Relaxed structures: amorphous Si56Ba31Al13 oxide

A learned potential made each cell by melting and quenching, and DFT then relaxed it at 0 K.

A cell of the glass, with its volume free (Al4Ba12O60Si21), relaxed in r2SCAN+rVV10:
97
Lattice="11.4436 0 0 0 11.4436 0 0 0 11.4436" pbc="T T T"
O 7.716 10.457 0.098
O 2.859 0.515 0.26
O 9.786 0.745 0.346
O 1.816 5.24 0.425
Si 9.339 10.587 0.564
O 1.174 7.778 0.667
O 5.214 10.71 0.671
O 9.452 5.49 1.121
Si 9.853 3.969 1.204
Si 3.758 11.12 1.247
O 6.484 4.541 1.33
Si 1.751 6.48 1.42
O 8.67 2.998 1.808
O 3.055 9.905 2.063
O 9.742 10.285 2.068
O 11.108 3.683 2.24
O 3.189 6.766 2.163
O 6.341 2.052 2.299
Si 7.184 3.435 2.273
Ba 7.657 7.037 2.594
O 4.143 0.51 2.693
O 0.758 6.111 2.739
Ba 10.739 1.014 3.168
Si 5.082 1.734 3.235
O 4.105 2.99 3.215
Si 0.362 4.666 3.359
Ba 0.201 8.797 3.516
Si 3.865 6.768 3.644
O 5.358 7.293 3.605
O 7.28 4.133 3.718
Al 3.127 10.63 3.687
O 1.642 3.743 3.777
O 1.547 11.099 4.123
O 9.1 8.487 4.19
Si 3.173 3.762 4.297
O 3.767 5.241 4.312
O 5.702 1.225 4.649
O 10.796 4.933 4.58
O 7.067 10.337 4.554
O 2.954 7.547 4.781
O 4.402 10.349 4.855
Si 8.623 9.771 5.042
O 9.608 11.049 5.04
Si 5.779 11.121 5.185
Si 7.376 4.667 5.266
O 7.537 6.245 5.295
O 10.669 2.122 5.539
O 3.333 2.813 5.617
Al 10.375 3.773 5.837
O 8.614 3.904 5.988
O 6.005 4.128 5.988
Ba 5.849 8.156 6.132
O 0.391 8.749 6.112
Al 2.775 6.646 6.305
O 1.793 5.212 6.395
Ba 0.896 0.314 6.53
Ba 9.822 6.956 6.52
Ba 8.437 1.347 6.604
O 8.338 9.256 6.559
O 6.033 11.192 6.782
O 4.386 6.134 6.901
Si 3.348 2.638 7.235
Si 5.281 4.841 7.253
O 10.985 4.361 7.379
O 2.35 7.696 7.631
Si 0.982 8.638 7.629
O 1.798 2.883 7.697
Si 1.137 4.45 7.67
O 3.823 1.185 7.754
O 4.269 3.767 7.93
Al 5.404 0.536 8.217
O 6.419 5.279 8.298
O 1.427 10.068 8.255
O 6.513 1.891 8.507
O 11.273 7.978 8.572
O 6.138 7.871 8.781
Ba 8.392 9.358 9.032
O 1.484 5.051 9.107
O 8.534 6.749 9.06
Si 6.948 6.556 9.203
O 8.859 1.788 9.558
O 5.864 10.897 9.55
O 0.094 1.305 9.849
Si 7.294 2.224 9.882
Ba 3.494 6.552 9.886
O 7.257 3.731 10.419
Ba 10.86 6.285 10.393
Si 10.203 1.754 10.558
Ba 1.062 10.185 10.708
Ba 2.254 2.984 10.78
O 4.592 4.291 10.836
O 6.462 6.177 10.757
O 10.057 9.658 10.92
O 6.656 1.352 11.103
Si 6.339 11.202 11.077
O 10.345 3.267 11.237
Si 6.097 4.627 11.172

A cell of the glass, with its volume free (Al6Ba11O62Si21), relaxed in r2SCAN+rVV10:
100
Lattice="11.5653 0 0 0 11.5653 0 0 0 11.5653" pbc="T T T"
O 5.559 0.559 0.127
Ba 2.447 1.336 0.427
Al 5.904 2.281 0.404
Ba 5.026 5.373 0.355
Si 0.724 9.56 0.818
O 9.428 3.626 0.957
O 0.017 5.245 1.249
O 1.907 10.517 1.244
Si 1.589 5.53 1.43
O 7.987 8.173 1.434
Ba 8.989 0.056 1.547
O 0.483 2.126 1.563
O 5.175 3.226 1.771
O 7.195 1.878 1.904
Si 10.28 4.57 1.929
Ba 4.212 9.745 1.931
O 11.351 9.109 2.111
O 1.891 6.951 2.182
O 2.435 4.439 2.257
O 3.821 0.612 2.462
O 9.373 5.75 2.51
Al 8.539 7.235 2.811
Si 6.286 2.775 2.899
Si 0.074 2.246 3.065
O 10.756 3.661 3.228
O 4.836 5.603 3.332
O 10.634 1 3.417
O 6.972 4.118 3.559
Al 3.302 4.844 3.718
Si 11.021 8.858 3.688
O 7.173 6.779 3.802
Si 2.056 7.413 3.765
Si 4.496 0.669 3.885
O 9.559 8.206 3.854
O 3.073 8.626 3.871
O 8.708 10.961 4.049
O 5.574 1.907 4.091
Si 6.226 5.494 4.178
O 1.158 2.287 4.275
O 0.578 7.872 4.338
O 5.177 10.848 4.329
O 2.462 6.108 4.635
O 11.184 10.247 4.573
Si 10.105 11.516 4.563
O 3.369 3.624 4.945
O 3.333 0.999 5.083
Ba 9.287 4.537 5.211
Si 2.421 2.368 5.274
Ba 7.071 9.505 5.486
O 6.103 5.364 5.771
O 10.15 0.788 5.947
O 7.995 2.504 5.987
Ba 2.271 10.103 5.983
Si 8.742 1.252 6.674
O 1.972 2.489 6.818
O 7.798 11.517 6.809
Ba 5.501 1.06 6.891
Ba 3.87 5.547 7.074
O 4.584 10.289 7.3
O 10.228 4.48 7.48
O 1.543 -0.001 7.717
Si 1.543 1.515 8.116
O 4.845 3.194 8.134
Ba 7.304 4.107 8.142
O 9.089 1.813 8.196
O 7.764 6.788 8.35
O 5.484 8.189 8.431
Si 4.444 9.448 8.645
O 0.212 2.095 8.778
Al 10.711 3.453 8.819
O 2.928 8.941 8.885
Ba 10.196 6.512 9.024
O 2.819 1.778 9.201
O 1.569 6.648 9.15
Si 6.42 7.066 9.166
O 11.468 8.899 9.207
O 2.894 4.398 9.306
O 6.915 0.342 9.435
Al 8.657 0.669 9.429
Si 3.848 3.045 9.372
O 5.51 5.761 9.372
O 9.562 10.792 9.368
Al 1.523 8.323 9.695
O 0.258 4.525 9.848
O 9.327 3.914 9.917
Si 1.662 5.243 9.952
O 4.923 10.193 10.043
Si 10.412 9.714 10.129
Si 6.141 11.118 10.594
O 6.788 7.584 10.728
O 9.296 8.583 10.71
O 4.508 2.934 10.844
O 8.949 1.521 10.958
Si 8.699 3.118 11.17
O 7.089 3.378 11.164
O 1.303 8.379 11.429
O 7.198 10.105 11.412
O 2.216 5.548 11.482
Si 7.838 8.587 11.459
O 11.13 10.345 11.459

A cell of the glass, with its volume free (Al4Ba12O60Si21), relaxed in r2SCAN+rVV10:
97
Lattice="11.6492 0 0 0 11.6492 0 0 0 11.6492" pbc="T T T"
Si 2.519 3.89 0.232
O 10.019 2.946 0.272
Si 4.58 1.911 0.477
O 5.341 3.391 0.598
O 4.765 7.204 1.008
O 5.006 9.857 1.03
Si 8.841 8.194 1.115
O 0.499 1.586 1.185
O 7.607 2.503 1.221
Ba 7.063 11.416 1.161
O 7.146 5.051 1.326
O 9.333 6.714 1.388
O 7.262 8.501 1.523
Ba 2.487 11.05 1.485
Si 5.558 8.452 1.587
Si 9.18 2.708 1.683
Si 6.469 3.639 1.771
O 2.683 4.211 1.781
O 4.422 1.164 1.874
O 9.707 9.216 2.084
O 0.763 8.497 2.224
O 9.531 1.257 2.287
Al 8.535 5.503 2.332
Al 11.222 0.973 2.517
O 9.365 3.991 2.591
Ba 2.507 6.607 2.561
O 11.634 10.956 2.59
Si 11.237 9.402 2.76
O 5.515 8.345 3.237
O 6.028 3.467 3.255
O 8.067 6.158 3.838
O 0.207 1.846 3.859
Ba 3.682 3.03 3.974
O 3.784 9.978 4.117
Ba 8.029 8.707 4.411
O 10.91 9.231 4.396
O 2.326 0.42 4.461
Si 4.724 8.708 4.602
O 2.557 5.242 4.808
Si 0.937 1.102 5.037
O 3.784 7.46 4.987
Si 3.325 11.04 5.267
Al 8.211 5.52 5.424
O 4.574 0.366 5.625
O 0.091 11.534 5.648
O 5.784 9.028 5.739
O 9.344 1.569 5.848
O 9.515 4.381 5.798
Si 11.014 10.12 5.77
Si 2.922 6.337 5.909
O 9.425 10.52 6.021
O 1.375 2.197 6.142
O 7.158 0.145 6.202
O 6.773 4.852 6.229
O 8.425 7.049 6.279
O 1.655 7.246 6.47
O 2.667 10.226 6.465
Si 8.728 0.246 6.574
O 5.773 2.406 6.607
Si 9.519 3.01 6.616
Si 5.725 0.744 6.717
O 0.013 9.262 6.956
O 3.781 5.879 7.204
Al 1.781 8.884 7.213
Si 6.643 3.645 7.273
Ba 6.044 7.152 7.481
O 10.826 2.865 7.56
O 8.176 3.06 7.592
Si 0.762 2.452 7.654
Ba 10.274 7.055 7.72
O 8.975 0.323 8.178
O 5.312 0.355 8.193
O 1.045 0.951 8.284
O 1.59 3.596 8.361
O 6.047 3.989 8.728
O 2.466 8.58 8.766
Ba 3.838 2.503 8.926
O 8.832 9.433 8.876
Ba 1.978 6.062 9.079
O 8.268 6.856 9.29
Si 9.368 10.904 9.409
O 10.996 10.86 9.5
Si 0.581 0.281 9.723
Ba 4.24 10.189 9.759
Si 8.021 8.342 9.858
O 6.428 8.573 9.943
Ba 7.808 2.171 10.074
O 11.461 1.614 10.32
O 1.828 11.362 10.532
O 8.592 11.481 10.683
O 3.268 4.889 10.846
Ba 5.791 5.797 10.888
O 5.407 1.08 11.015
O 8.916 8.609 11.221
O 0.906 3.809 11.441
O 3.11 2.361 11.507
Si 11.593 2.51 11.645

A cell of the glass, with its volume free (Al6Ba12O63Si21), relaxed in r2SCAN+rVV10:
102
Lattice="11.5853 0 0 0 11.5853 0 0 0 11.5853" pbc="T T T"
Al 3.537 3.327 0.302
O 3.436 1.582 0.431
O 5.21 3.661 0.462
O 7.785 2.951 0.715
O 7.199 5.519 0.892
Si 7.085 7.183 1.01
O 9.353 0.839 1.1
Si 6.552 4.08 1.13
Al 4.002 7.218 1.067
O 2.995 8.602 1.064
Si 2.287 10.005 1.304
Si 8.808 10.827 1.299
O 2.384 3.897 1.474
Ba 10.194 5.829 1.575
O 5.635 7.627 1.604
Si 9.023 2.287 1.719
O 10.272 3.229 1.748
Si 3.082 1.045 1.933
O 8.297 7.595 1.949
O 3.516 11.006 1.904
O 10.13 10.186 2.02
O 7.424 10.854 2.127
O 1.503 1.123 2.219
O 3.478 6.15 2.361
O 1.192 9.896 2.533
O 6.415 3.889 2.749
Si 2.461 4.918 2.707
O 1.006 5.616 2.996
Si 11.267 9.66 3.009
O 3.905 1.683 3.185
O 8.302 2.103 3.19
O 11.046 8.074 3.278
Si 7.082 2.95 3.875
O 3.093 4.182 4.018
Ba 5.51 10.95 3.976
Al 0.503 6.89 4.066
O 10.997 10.484 4.436
Ba 4.602 6.787 4.5
O 6.028 1.972 4.57
Al 4.312 2.953 4.565
Ba 1.505 1.492 4.67
O 1.836 7.702 4.782
Ba 8.69 8.171 4.909
O 7.828 3.888 4.996
O 10.85 6.173 5.101
O 3.869 9.295 5.238
O 5.316 4.334 5.392
O 6.991 6.395 5.392
O 0.325 3.68 5.504
Ba 9.774 2.267 5.608
Si 2.442 8.846 5.737
O 3.577 2.097 5.926
Si 6.782 4.889 5.855
O 1.421 10.091 6.033
Si 11.366 10.251 6.037
O 6.848 9.901 6.131
Si 11.366 5.046 6.151
O 11.235 0.192 6.681
O 10.477 9.162 6.74
O 1.134 5.752 6.863
O 10.183 4.675 7.214
O 2.498 8.075 7.234
Ba 5.738 1.687 7.334
O 7.045 4.604 7.423
O 8.413 1.554 7.505
Si 6.606 9.967 7.719
Ba 2.412 3.426 7.838
Si 1.703 6.836 7.915
O 11.337 2.382 8.008
Si 11.45 0.788 8.234
O 5.322 10.791 8.268
O 7.931 10.708 8.449
O 4.842 3.747 8.505
O 6.834 8.5 8.493
Al 10.534 3.796 8.719
Si 8.558 0.587 8.767
Si 6.103 4.683 8.794
O 1.251 0.437 8.901
O 2.779 6.057 8.855
O 0.537 7.402 8.917
O 10.155 0.256 9.125
O 5.761 6.243 9.09
Ba 2.83 9.975 9.308
O 0.19 4.813 9.391
Ba 9.526 8.819 9.514
Si 6.037 7.703 9.722
O 7.669 1.208 9.999
O 7.034 4.097 9.959
O 9.706 3.159 10.082
Si 0.133 6.256 10.105
O 4.842 8.633 10.22
O 2.791 3.975 10.437
Al 8.077 2.86 10.452
Si 2.798 5.599 10.454
O 10.378 6.718 10.791
O 7.141 7.643 10.98
O 1.424 6.239 11.109
O 4.022 6.178 11.268
Ba 6.087 10.735 11.267
O 8.602 10.256 11.406
Ba 0.369 1.453 11.583
O 1.657 10.631 11.561

A cell of the glass, with its volume free (Al4Ba12O62Si22), relaxed in r2SCAN+rVV10:
100
Lattice="11.5377 0 0 0 11.5377 0 0 0 11.5377" pbc="T T T"
O 2.517 3.547 0.01
Si 11.153 1.961 0.13
O 9.374 4.772 0.065
O 7.229 8.763 0.136
O 2.409 7.685 0.152
Ba 6.934 4.945 0.288
Si 8.168 10.082 0.293
O 1.022 1.506 0.878
O 3.693 1.27 0.975
Ba 0.757 10.049 1.017
Si 2.471 2.341 1.131
O 10.055 2.466 1.203
Si 9.933 4.137 1.401
Ba 4.923 8.301 1.644
O 8.745 10.163 1.824
O 5.165 10.795 1.832
Ba 1.944 5.71 1.861
O 11.268 4.718 2.039
Ba 6.904 1.112 2.104
Si 3.91 0.152 2.232
O 6.997 6.553 2.318
O 2.495 3.057 2.537
O 2.503 10.979 2.505
O 6.177 3.734 2.612
O 8.782 4.239 2.622
Si 9.421 10.645 3.229
O 10.984 10.319 3.33
O 9.12 0.683 3.438
O 4.394 1.089 3.541
Si 7.455 4 3.528
Si 7.589 6.959 3.73
O 3.448 6.393 3.97
Ba 1.151 1.198 4.149
O 9.116 7.122 4.126
O 6.632 8.193 4.285
Ba 4.242 3.817 4.401
O 8.587 9.91 4.421
O 7.704 2.728 4.479
Ba 10.68 5.025 4.564
O 7.269 5.326 4.631
O 0.949 6.975 4.64
O 6.083 10.8 4.795
Al 9.003 1.629 4.917
O 1.608 3.762 4.897
Al 4.823 0.415 5.124
Si 7.107 9.59 5.056
O 10.543 2.374 5.22
Si 2.46 6.809 5.178
Ba 10.729 8.671 5.556
O 3.212 11.333 5.602
O 2.901 8.105 6.099
O 5.251 1.753 6.201
O 8.726 0.637 6.321
Si 1.735 4.237 6.41
Si 7.591 5.057 6.393
O 2.545 5.657 6.424
O 9.015 4.413 6.577
O 7.32 9.256 6.597
O 6.261 4.14 6.778
Al 11.013 2.617 6.897
O 0.914 1.544 7.011
O 0.266 4.212 7.114
O 7.576 6.506 7.06
Si 2.904 10.826 7.092
O 2.821 3.258 7.197
O 5.083 7.323 7.321
O 1.479 10.087 7.343
Si 5.877 2.633 7.444
Al 6.726 7.942 7.544
Si 3.77 8.218 7.469
O 4.104 9.824 7.591
Si 8.658 1.226 7.817
Si 2.203 1.908 7.918
O 7.222 1.928 8.014
O 3.126 0.578 8.07
O 9.901 2.198 8.15
O 11.342 8.112 8.055
Si 0.527 9.432 8.553
O 4.993 2.852 8.748
O 11.02 10.656 8.807
Ba 4.135 5.264 8.922
O 3.064 7.787 8.895
O 8.649 0.087 8.999
Ba 10.219 5.696 9.135
O 6.614 8.696 9.127
O 1.886 2.304 9.431
O 1.579 5.059 9.603
Ba 5.5 11.259 9.691
Si 9.916 11.127 9.861
O 1.358 9.352 9.963
O 8.015 6.665 10.091
Si 1.481 3.64 10.252
Si 6.858 7.719 10.404
Si 2.788 8.559 10.375
O 11.508 3.247 10.745
O 3.898 9.636 10.746
O 10.629 0.652 10.891
O 5.531 6.904 10.907
O 9.502 9.901 10.862
O 7.408 11.432 11.48

A cell of the glass, with its volume free (Al6Ba11O62Si21), relaxed in r2SCAN+rVV10:
100
Lattice="11.6342 0 0 0 11.6342 0 0 0 11.6342" pbc="T T T"
Si 5.772 9.553 0.014
O 8.347 0.701 0.104
Ba 1.52 11.49 0.054
O 1.955 8.727 0.177
O 7.33 9.07 0.188
Al 6.66 0.913 0.447
Si 9.926 0.915 0.43
O 5.736 11.103 0.475
O 9.536 7.799 0.784
Al 3.409 7.974 0.908
O 10.054 2.465 1.005
O 8.326 4.491 1.145
O 4.852 8.857 1.189
O 10.472 11.496 1.524
Ba 0.731 5.979 1.726
O 6.463 1.722 2.014
Si 9.371 3.569 1.976
Ba 4.61 3.719 2.361
O 3.053 7.078 2.369
Si 9.479 7.914 2.418
O 10.518 4.432 2.699
O 1.688 11.579 2.735
O 8.2 6.949 2.798
O 5.583 6.782 2.913
O 10.862 7.432 3.029
O 9.063 9.372 2.974
Al 9.711 10.982 3.01
O 2.676 2.502 3.14
O 8.504 2.904 3.179
O 8.237 0.245 3.302
Si 7.489 1.659 3.274
Ba 5.88 10.257 3.425
Si 2.746 0.998 3.62
Si 4.085 7.018 3.611
Si 6.964 6.712 3.748
O 4.15 0.292 3.801
Si 0.933 11.128 4.157
O 10.97 11.106 4.209
Al 10.781 4.631 4.44
O 3.912 5.633 4.407
O 4.048 8.401 4.462
O 7.07 5.33 4.626
O 6.657 1.806 4.679
O 0.801 5.111 4.68
O 1.462 9.716 4.668
O 6.821 7.898 4.895
O 1.697 0.732 4.972
O 9.595 5.745 5.125
O 10.549 3.076 5.222
Al 2.67 8.808 5.518
Ba 10.809 8.364 5.562
O 1.817 7.326 5.666
Si 8.218 5.334 5.825
Si 7.083 1.18 6.117
Al 4.158 5.346 6.105
Si 1.291 5.867 6.072
O 6.819 11.191 6.095
O 8.671 1.437 6.394
Si 9.614 2.8 6.493
O 5.024 3.915 6.477
Si 6.49 7.52 6.463
O 8.408 3.949 6.63
O 2.552 5.047 6.745
O 5.102 6.732 6.745
Ba 1.355 2.593 6.78
O 9.002 9.654 6.812
O 7.717 6.493 6.896
O 0.038 5.907 7.053
O 3.008 9.498 7.097
Si 7.577 10.182 7.24
O 6.477 8.899 7.309
O 6.253 1.82 7.373
Si 4.93 2.829 7.643
O 3.655 1.887 7.753
O 10.482 2.712 7.827
O 0.373 9.242 7.772
Si 1.873 9.409 8.31
Ba 4.661 11.139 8.535
O 7.547 11.021 8.603
O 5.155 3.632 9.089
Ba 10.361 5.884 9.104
O 2.309 8.019 9.153
Ba 10.147 10.211 9.162
Ba 8.434 1.923 9.298
O 2.089 10.67 9.308
Ba 5.142 6.72 9.497
O 8.994 8.06 9.873
O 8.433 4.368 10.125
O 5.174 9.179 10.221
Si 1.897 7.51 10.639
O 10.779 0.73 10.716
O 6.118 1.846 10.704
Si 5.163 3.171 10.686
O 0.59 6.617 10.759
O 3.264 6.743 11.247
O 7.407 6.531 11.331
Si 8.339 7.9 11.309
O 6.042 4.413 11.402
Si 7.618 4.903 11.372
O 3.851 3.002 11.54
